Relaxed structures: amorphous Pb50Ta50 oxide

A learned potential made each cell by melting and quenching, and DFT then relaxed it at 0 K.

A cell of the glass, with its volume free (O63Pb18Ta18), relaxed in r2SCAN+rVV10:
99
Lattice="11.7579 0 0 0 11.7579 0 0 0 11.7579" pbc="T T T"
O 10.887 3.442 0.005
O 10.902 8.897 0.113
O 6.053 0.598 0.565
O 1.078 6.732 0.587
O 8.637 7.65 0.6
Pb 1.959 11.694 0.559
Pb 6.73 6.46 0.876
Ta 2.925 7.47 0.961
O 9.297 10.84 0.97
Pb 1.904 4.021 1.119
Ta 5.312 10.798 1.085
O 1.643 1.899 1.549
O 9.099 4.998 1.534
O 4.83 7.912 1.617
O 2.378 9.111 1.715
O 9.85 1.691 1.78
Ta 10.265 3.545 1.849
O 3.763 11.329 2.015
Pb 10.412 6.934 2.175
O 0.081 4.302 2.589
O 2.698 6.472 2.586
O 6.192 10.056 2.623
O 0.978 11.157 2.72
O 3.206 3.971 3.101
O 7.28 7.446 3.062
Pb 10.419 11.23 3.135
Ta 5.598 8.427 3.426
Ta 2.165 9.893 3.511
Pb 2.552 1.709 3.575
O 9.452 3.402 3.758
Pb 7.474 4.859 3.842
O 9.504 9.126 3.789
Ta 3.387 5.523 4.133
O 5 6.424 4.07
O 3.875 8.93 4.094
O 9.53 6.414 4.251
O 0.979 8.723 4.252
Ta 8.442 7.927 4.679
Pb 8.495 1.679 4.894
O 0.578 2.128 4.914
O 2.647 11.125 4.941
Pb 11.176 4.208 5.094
O 6.568 8.792 5.088
O 7.109 3.244 5.294
O 4.827 1.288 5.516
O 2.242 6.218 5.575
O 11.263 11.275 5.568
O 3.783 4.275 5.754
O 7.464 6.281 5.783
Pb 0.533 7.649 6.107
Ta 3.72 0.137 6.377
Ta 0.043 1.025 6.369
O 10.249 2.319 6.443
Pb 4.287 8.108 6.535
O 8.785 8.379 6.573
O 4.76 10.364 6.678
Pb 5.722 3.007 6.931
O 1.861 0.816 7.089
Pb 6.964 10.688 7.058
O 0.808 4.545 7.24
Ta 2.626 4.697 7.25
O 2.138 8.876 7.263
Ta 7.476 7.054 7.5
O 7.777 1.682 7.57
O 5.77 6.266 7.969
Pb 10.358 9.814 7.994
O 10.706 0.492 8.099
O 4.235 0.873 8.104
O 6.713 8.748 8.24
O 2.931 3.183 8.325
Ta 9.416 1.913 8.407
O 3.155 5.983 8.536
O 8.645 6.239 8.587
O 10.033 3.649 8.898
Ta 2.586 1.361 9.132
O 4.144 8.634 9.084
Ta 2.297 9.253 9.127
O 0.383 8.628 9.197
O 6.227 11.032 9.278
O 2.219 11.075 9.299
O 0.853 1.882 9.635
Ta 4.811 6.091 9.712
Pb 0.383 4.101 9.765
O 9.143 9.721 9.854
Ta 5.801 9.351 10.004
O 8.86 1.432 10.135
O 5.473 4.499 10.119
Pb 5.967 1.459 10.206
O 10.843 6.311 10.433
O 6.123 7.382 10.448
Pb 8.953 4.999 10.451
O 3.532 1.446 10.705
Ta 0.178 7.705 10.947
O 2.134 8.42 10.907
O 4.452 10.059 11.259
O 3.779 6.379 11.367
Pb 10.556 0.94 11.542
O 6.901 9.668 11.631
Ta 8.876 9.417 11.666

A cell of the glass, with its volume free (O63Pb18Ta18), relaxed in r2SCAN+rVV10:
99
Lattice="11.9623 0 0 0 11.9623 0 0 0 11.9623" pbc="T T T"
O 9.026 6.443 0.039
Ta 8.366 2.052 0.134
O 4.565 10.916 0.065
O 10.277 2.123 0.241
O 7.047 8.774 0.248
O 6.597 1.18 0.453
Ta 11.398 3.696 0.501
Ta 10.816 7.271 0.523
O 4.308 8.329 0.79
Pb 9.291 10.695 1.006
O 11.484 5.575 1.099
O 6.519 6.027 1.08
O 5.579 3.536 1.208
O 9.517 8.534 1.298
O 2.107 11.552 1.283
Ta 7.803 7.313 1.535
O 0.212 8.112 1.559
Ta 0.989 9.899 1.582
Pb 2.252 1.946 1.703
O 11.361 10.817 1.784
O 8.188 2.254 2.001
Ta 6.092 1.98 2.189
O 4.345 1.275 2.277
O 11.587 3.278 2.353
Pb 4.328 10.879 2.435
O 8.778 6.562 2.947
O 6.801 8.35 2.881
O 2.154 9.303 2.924
O 6.522 0.03 3.064
O 2.32 4.719 3.056
Pb 4.715 7.354 3.425
Pb 0.086 5.478 3.529
Pb 10.205 1.97 3.744
O 6.504 2.374 4.04
O 4.991 4.619 4.241
Ta 3.133 4.284 4.64
Pb 8.132 8.006 4.65
O 3.008 2.384 4.812
O 4.007 9.151 4.76
Ta 6.678 0.655 4.857
O 1.068 10.662 4.916
O 10.698 3.862 5.006
O 1.168 7.479 4.973
Ta 2.111 9.131 4.954
O 6.364 6.811 5.383
O 7.179 10.705 5.515
O 11.624 1.413 5.591
O 1.344 4.533 5.619
O 8.365 1.009 5.669
O 3.569 5.979 5.715
Ta 5.625 5.193 6.034
O 10.258 10.672 5.97
O 5.287 0.905 6.083
Ta 0.112 3.141 6.255
O 7.217 4.221 6.373
O 4.38 3.615 6.646
Ta 8.656 11.168 6.611
Ta 3.488 1.681 6.666
O 2.937 11.847 6.704
Pb 0.41 11.557 6.771
Pb 9.428 5.057 6.853
O 2.305 8.987 6.928
Pb 1.844 6.65 6.951
O 1.661 2.301 7.137
Pb 4.144 10.149 7.542
O 11.182 3.743 7.73
O 5.306 5.781 7.883
Pb 7.03 2.643 8.099
O 8.488 9.826 8.057
O 8.493 0.354 8.202
O 3.852 1.888 8.529
O 8.566 4.115 8.787
Pb 6.509 7.431 8.762
Pb 3.845 4.291 8.924
Pb 10.631 8.595 9.003
O 9.335 6.711 9.095
O 3.375 10.84 9.639
Pb 1.369 2.111 9.73
Ta 8.253 11.016 9.67
O 4.721 8.199 10.068
O 6.546 10.418 10.106
O 5.571 3.484 10.151
Ta 8.875 5.301 10.269
O 0.831 0.002 10.35
Pb 5.128 0.933 10.433
O 6.953 5.876 10.399
O 9.578 10.032 10.571
O 8.452 0.624 10.766
O 11.466 7.645 10.839
O 10.483 4.497 10.894
Ta 2.383 11.342 11.126
O 3.05 1.251 11.339
O 4.197 5.456 11.406
Pb 2.843 7.295 11.366
O 7.897 3.752 11.481
Ta 5.394 9.271 11.501
Ta 5.853 4.744 11.673
O 1.648 9.596 11.741
O 1.078 3.266 11.817

A cell of the glass, with its volume free (O63Pb18Ta18), relaxed in r2SCAN+rVV10:
99
Lattice="11.7705 0 0 0 11.7705 0 0 0 11.7705" pbc="T T T"
Pb 1.7 7.234 0.111
O 0.551 11.311 0.085
Pb 0.309 3.158 0.198
Ta 5.607 3.48 0.534
Ta 9.515 5.965 0.569
O 2.585 9.187 0.683
O 8.659 1.986 1.004
O 3.386 3.089 1.036
O 7.027 11.098 0.972
O 3.77 11.742 0.964
Ta 1.978 10.862 1.103
O 11.011 6.625 1.403
O 3.315 6.448 1.516
O 5.761 1.909 1.738
O 8.155 5.954 1.774
Ta 7.77 0.633 2.005
O 1.341 4.529 1.987
O 5.294 4.653 2.08
O 1.779 1.012 2.183
Ta 3.566 1.489 2.263
Ta 3.204 4.785 2.324
O 1.199 10.205 2.74
O 9.298 11.589 2.664
Pb 11.128 1.651 2.93
Pb 5.471 10.333 3.001
O 10.5 4.21 3.211
Pb 6.589 6.279 3.322
Pb 0.152 5.91 3.363
O 3.657 2.942 3.586
O 6.834 0.23 3.694
O 4.083 0.277 3.703
O 2.983 5.398 4.087
O 8.935 2.146 4.201
O 10.767 8.884 4.157
O 7.395 4.488 4.312
Pb 5.863 2.548 4.492
Ta 0.59 9.972 4.5
O 11.214 11.737 4.491
Ta 9.2 3.992 4.551
O 9.437 6.212 4.809
Pb 3.534 7.635 4.905
Pb 8.863 11.654 5.015
O 0.477 2.352 5.069
O 1.551 8.521 5.064
O 1.916 11.414 5.144
O 8.181 8.908 5.342
O 4.863 10.071 5.27
Ta 9.724 7.94 5.401
Pb 2.721 3.737 5.792
Ta 3.746 11.461 5.767
O 6.083 6.807 5.997
Ta 0.301 0.842 6.116
O 4.653 1.262 6.22
O 9.703 3.926 6.335
O 5.062 4.195 6.326
O 11.737 10.414 6.456
O 2.99 6.005 6.709
O 10.643 7.993 7.047
O 10.566 1.199 7.109
Ta 4.882 5.933 7.123
Pb 6.564 9 7.147
O 4.315 8.049 7.342
O 1.747 1.149 7.39
O 3.325 10.669 7.477
Pb 8.088 5.159 7.657
O 1.657 8.637 8.021
Pb 5.566 2.438 8.169
O 8.049 7.603 8.219
Ta 11.732 9.548 8.186
Pb 10.815 3.186 8.299
Pb 1.316 6.36 8.526
O 3.603 3.711 8.625
O 10.105 5.823 8.625
O 5.639 5.859 8.819
Ta 3.542 9.042 8.826
O 4.234 0.823 8.908
O 9.907 9.617 8.907
Ta 2.446 0.349 9.041
O 8.677 3.439 9.092
O 0.481 11.125 9.066
Ta 9.687 7.564 9.16
O 11.605 7.957 9.577
O 5.259 9.233 9.553
O 3.156 7.424 9.898
O 2.86 10.518 10.009
O 7.531 1.204 10.347
O 2.132 1.754 10.306
Ta 3.237 3.452 10.397
O 10.39 1.829 10.48
O 1.671 4.487 10.663
Pb 10.349 11.317 10.743
Ta 8.629 2.586 10.822
Pb 5.328 6.936 10.763
Pb 5.542 11.591 10.844
O 4.897 2.328 10.882
O 9.069 7.203 10.956
O 4.475 4.765 11.222
O 7.234 3.921 11.543
O 9.98 4.293 11.63

A cell of the glass, with its volume free (O63Pb18Ta18), relaxed in r2SCAN+rVV10:
99
Lattice="11.747 0 0 0 11.747 0 0 0 11.747" pbc="T T T"
Pb 2.881 0.895 0.278
Pb 8.515 2.295 0.437
O 2.395 6.44 0.623
O 5.159 1.008 0.78
O 8.288 4.766 0.778
O 1.867 10.459 1.017
Pb 5.47 4.079 1.187
O 11.056 5.477 1.31
Pb 11.348 11.528 1.324
O 3.256 3.188 1.398
Pb 8.396 8.701 1.538
O 1.296 1.453 1.863
O 3.797 8.423 2.144
O 6.703 10.921 2.327
O 9.521 1.729 2.4
O 4.531 5.654 2.424
Ta 3.002 6.666 2.389
Ta 5.47 0.486 2.544
O 10.268 9.738 2.574
Ta 1.915 3.002 2.723
O 1.345 8.142 2.716
Ta 2.531 9.801 2.68
O 3.684 11.421 2.749
O 1.548 5.02 2.774
O 6.284 2.182 3.043
Ta 11.266 5.327 3.227
O 11.736 3.181 3.423
O 10.729 7.14 3.496
O 0.922 10.485 3.607
O 9.636 4.479 3.658
Ta 11.548 8.861 3.909
Ta 9.97 2.525 4.031
O 2.824 2.503 4.232
Pb 8.865 10.895 4.217
O 2.923 6.661 4.418
O 5.2 0.618 4.618
O 3.269 9.489 4.635
O 10.27 0.789 4.901
O 8.128 2.46 4.901
Ta 6.267 2.21 5.053
O 0.118 5.388 5.131
Pb 5.498 9.412 5.11
Pb 2.979 0.176 5.307
O 10.284 9.458 5.267
O 5.366 3.766 5.379
O 0.906 8.394 5.439
Pb 3.042 4.322 5.82
Ta 2.726 7.792 5.927
O 10.455 3.128 6.03
O 4.663 7.693 6.345
O 8.904 5.581 6.421
Pb 6.362 5.887 6.407
Ta 10.658 4.969 6.504
O 7.521 10.588 6.644
Pb 9.03 8.024 6.804
O 4.697 10.858 6.76
O 6.429 1.42 6.876
Pb 9.257 1.229 6.993
O 2.798 2.429 7.201
O 2.067 6.517 7.178
O 2.671 9.232 7.348
O 10.98 6.855 7.424
Pb 0.261 9.846 7.487
Ta 6.375 11.439 7.787
O 4.853 4.982 7.88
O 11.686 4.528 8.076
O 2.041 11.621 8.311
O 7.091 7.186 8.4
O 10.292 11.377 8.382
Ta 3.563 10.373 8.564
Ta 0.657 6.372 8.68
Ta 2.817 1.613 8.812
O 5.517 9.86 8.862
O 4.417 0.441 9.001
O 0.808 8.204 9.054
O 9.195 8.926 9.161
O 7.523 11.578 9.326
Pb 10.971 2.428 9.389
Pb 5.032 7.64 9.396
Ta 4.061 4.669 9.515
O 2.323 5.41 9.545
O 8.834 5.731 9.845
O 1.343 2.067 9.911
O 3.932 2.852 9.897
Ta 8.201 7.541 9.975
Ta 9.638 10.852 10.114
O 3.165 9.591 10.182
O 11.606 6.012 10.406
O 9.862 0.84 10.886
O 5.075 5.326 10.87
O 6.679 8.11 10.946
O 11.197 10.219 10.88
O 10.301 3.567 11.173
Pb 6.227 10.628 11.17
Pb 1.175 8.59 11.326
Ta 9.706 5.388 11.574
O 8.452 10.217 11.597
Pb 1.239 4.664 11.68
O 9.313 7.388 11.676

A cell of the glass, with its volume free (O63Pb18Ta18), relaxed in r2SCAN+rVV10:
99
Lattice="11.8212 0 0 0 11.8212 0 0 0 11.8212" pbc="T T T"
Pb 6.515 7.472 0.027
Pb 10.779 7.278 0.206
O 2.818 4.772 0.566
O 10.398 9.603 0.677
Ta 11.425 11.167 0.664
O 1.513 11.194 0.842
Pb 7.373 11.74 0.757
O 0.747 2.808 0.95
O 8.96 6.327 1.055
O 5.547 1.001 1.299
O 10.44 0.71 1.35
Ta 2.562 3.123 1.376
Pb 3.414 6.782 1.373
O 5.653 6.037 1.609
O 3.706 10.056 1.947
O 2.912 1.158 2.179
O 6.643 10.19 2.337
O 4.333 3.32 2.492
O 10.332 4.358 2.604
O 10.664 7.389 2.709
Ta 2.272 11.208 2.719
Pb 11.403 2.386 2.787
Ta 9.242 5.83 2.852
Pb 9.265 9.314 2.935
O 0.223 10.695 2.865
Ta 4.965 1.543 3.021
O 1.882 3.81 3.243
Ta 5.111 9.835 3.246
O 7.778 7.394 3.325
O 5.098 7.967 3.325
O 7.564 4.856 3.362
Ta 6.2 6.247 3.404
O 4.426 11.616 3.811
O 6.527 1.872 3.893
O 4.3 5.576 3.859
O 2.265 9.794 4.123
Pb 0.227 6.513 4.332
O 1.687 0.284 4.438
Ta 3.437 3.96 4.373
O 3.763 2.097 4.642
Pb 8.402 2.777 4.715
O 9.909 6.063 4.795
Ta 0.477 10.472 4.85
O 10.343 9.852 5.028
O 7.907 11.233 5.15
O 5.448 9.684 5.283
O 11.195 0.265 5.36
O 6.22 6.346 5.458
O 0.586 8.535 5.534
Pb 3.909 7.4 5.765
O 4.927 3.97 5.869
O 2.441 4.487 5.959
Pb 3.469 0.292 6.135
Pb 8.646 7.459 6.075
Pb 0.625 2.316 6.202
Ta 9.588 11.354 6.184
O 7.771 4.049 6.46
Ta 6.621 10.582 6.474
O 9.117 1.367 6.551
Ta 6.279 5.009 6.911
O 1.05 10.654 6.876
O 6.057 0.428 7.09
O 8.368 9.936 7.174
O 2.823 2.237 7.343
O 11.319 3.972 7.406
Ta 1.088 8.633 7.417
Ta 3.64 3.921 7.505
O 4.258 5.939 7.521
O 0.679 6.747 7.505
O 2.888 8.581 7.624
O 10.394 11.143 7.929
O 7.185 6.376 7.968
O 9.815 6.807 7.956
O 0.144 1.368 8.257
O 5.49 3.783 8.276
O 6.067 10.038 8.274
Ta 11.237 5.526 8.374
Pb 9.616 2.146 8.575
Ta 0.505 11.387 8.83
O 0.289 9.33 8.99
Ta 6.229 11.776 9.214
O 3.05 4.228 9.312
O 7.993 0.491 9.351
O 2.204 11.613 9.413
O 9.657 4.773 9.511
Ta 8.387 6.156 9.479
Pb 3.01 6.692 9.528
Pb 9.115 10.015 9.467
O 5.032 1.293 9.708
O 0.454 5.366 9.902
Pb 1.187 3.09 10.228
O 8.984 7.655 10.4
Pb 5.068 3.49 10.635
O 7.005 5.619 10.587
O 11.396 11.516 10.582
O 6.204 10.857 10.876
O 4.351 7.194 11.226
Pb 3.633 11.818 11.343
O 3.14 2.284 11.535

A cell of the glass, with its volume free (O63Pb18Ta18), relaxed in r2SCAN+rVV10:
99
Lattice="12.0416 0 0 0 12.0416 0 0 0 12.0416" pbc="T T T"
O 10.49 11.034 0.009
Ta 3.398 4.465 0.06
O 5.035 5.545 0.084
O 2.395 6.552 0.173
Pb 8.09 11.479 0.336
O 4.46 2.92 0.457
Pb 11.102 8.869 0.781
Ta 11.37 0.311 1.07
O 6.293 0.93 1.111
O 6.2 9.787 1.094
Ta 7.169 8.086 1.393
O 0.763 11.286 1.517
O 7.294 6.091 1.555
O 3.682 8.538 1.578
O 8.85 8.73 1.586
O 2.848 4.816 1.838
O 9.528 0.596 1.896
Ta 2.6 6.964 2.029
O 3.833 11.322 1.986
Pb 0.205 4.457 2.136
Pb 5.517 4.777 2.383
O 1.187 8.317 2.434
Ta 4.82 9.822 2.424
O 11.67 1.712 2.594
O 10.872 6.382 2.623
O 9.495 3.657 2.781
Pb 4.907 1.16 3.084
O 4.148 6.537 3.132
O 6.279 8.177 3.116
Ta 9.613 1.902 3.361
O 1.37 6.147 3.409
Pb 1.763 10.627 3.392
Pb 8.929 5.709 3.508
O 10.898 9.09 3.617
O 2.447 1.202 3.679
Ta 11.955 7.558 3.836
O 5.677 11.083 3.856
O 8.001 1.393 4.069
Ta 0.808 1.769 4.229
O 0.752 3.643 4.198
O 4.109 9.098 4.176
Pb 8.876 9.839 4.34
O 0.061 11.879 4.44
Ta 4.923 7.345 4.812
O 5.884 5.624 4.869
O 10.596 1.857 4.993
O 10.721 6.427 5.204
O 5.725 2.187 5.458
O 0.764 8.041 5.452
Ta 5.311 10.362 5.636
O 3.653 3.955 5.686
Pb 1.828 5.308 5.815
Ta 5.519 3.967 5.918
O 9.608 11.379 5.888
O 3.578 6.982 5.97
O 5.925 8.559 5.959
Ta 11.309 0.131 6.197
O 0.891 1.548 6.2
O 7.596 4.103 6.247
Pb 7.717 1.234 6.335
O 9.308 8.695 6.28
O 3.717 10.837 6.389
O 6.638 11.293 6.501
Ta 10.142 7.062 6.867
Pb 1.82 9.178 7.066
O 12.037 10.802 7.243
Pb 2.942 1.937 7.288
Pb 10.866 3.387 7.336
O 8.512 6.328 7.491
O 10.632 1.12 7.711
O 5.621 4.158 7.79
O 1.762 3.882 7.935
Ta 7.53 4.775 8.048
O 11.16 5.833 8.026
Pb 9.704 10.123 8.01
O 11.108 8.267 8.08
O 8.745 3.626 8.82
O 1.612 7.64 9.179
O 1.978 1.732 9.488
O 11.609 2.969 9.49
Ta 11.939 6.952 9.489
Pb 11.957 0.619 9.624
O 6.681 5.657 9.581
Ta 1.367 3.718 9.768
O 3.079 4.908 10.177
O 0.383 5.306 10.332
Pb 3.586 7.124 10.274
O 4.973 1.356 10.422
O 11.044 7.856 10.778
O 7.889 1.305 10.948
Pb 9.573 3.303 11.015
O 8.945 5.541 11.258
Ta 7.137 5.712 11.423
Pb 3.012 1.054 11.527
Ta 6.249 1.986 11.621
O 1.928 3.225 11.639
O 6.879 7.646 11.59
O 11.812 1.472 11.782
O 6.991 3.763 11.817
